Relaxed surfaces of CaInN (P4/nmm)

Miller indices refer to the conventional cell with roughly a = 3.6 Å, c = 8.5 Å. A slab's termination, or an adsorbate's site, needn't be the most stable one. Unless it was free, the lattice is the bulk crystal's, which may come from another functional.

A (110) slab (10 Ca, 10 In and 10 N atoms), relaxed in r2SCAN:
30
Lattice="5.1697 0 0 0 8.1961 0 0 0 25.3593" pbc="T T F"
In 0 0.801 7.251
In 2.585 7.395 7.251
N 0 2.83 7.641
Ca 2.585 3.037 7.635
Ca 0 5.159 7.635
N 2.585 5.366 7.641
In 2.585 0.738 10.044
In 0 7.458 10.044
N 2.585 2.82 10.103
Ca 0 2.972 10.126
Ca 2.585 5.224 10.126
N 0 5.376 10.103
In 0 0.751 12.68
N 0 2.823 12.68
Ca 2.585 3 12.68
Ca 0 5.197 12.68
N 2.585 5.373 12.68
In 2.585 7.445 12.68
Ca 0 2.972 15.233
Ca 2.585 5.224 15.233
In 2.585 0.738 15.316
N 2.585 2.82 15.256
N 0 5.376 15.256
In 0 7.458 15.316
N 0 2.83 17.719
Ca 2.585 3.037 17.724
Ca 0 5.159 17.724
N 2.585 5.366 17.719
In 0 0.801 18.108
In 2.585 7.395 18.108

A (111) slab (10 Ca, 10 In and 10 N atoms), relaxed in r2SCAN:
30
Lattice="5.1697 0 0 2.5848 8.5941 0 0 0 26.8868" pbc="T T F"
In 5.17 0.549 7.281
N 5.17 2.339 8.309
Ca 2.585 2.541 8.358
Ca 5.17 4.558 8.979
N 2.585 4.71 9.055
In 2.585 6.76 9.165
In 5.17 8.15 9.892
N 2.585 1.523 10.603
Ca 5.17 1.688 10.676
Ca 2.585 3.825 11.374
N 5.17 3.969 11.396
In 5.17 5.95 11.987
In 2.585 7.378 12.36
N 5.17 0.743 13.048
Ca 2.585 0.918 13.094
Ca 5.17 3.011 13.793
N 2.585 3.186 13.839
In 2.585 5.145 14.527
In 5.17 6.573 14.9
Ca 5.17 0.105 15.513
N 5.17 8.554 15.491
Ca 2.585 2.241 16.211
N 5.17 2.406 16.284
In 5.17 4.374 16.995
In 2.585 5.763 17.721
N 2.585 7.813 17.832
Ca 5.17 7.965 17.908
Ca 5.17 1.388 18.529
N 2.585 1.59 18.578
In 2.585 3.381 19.606
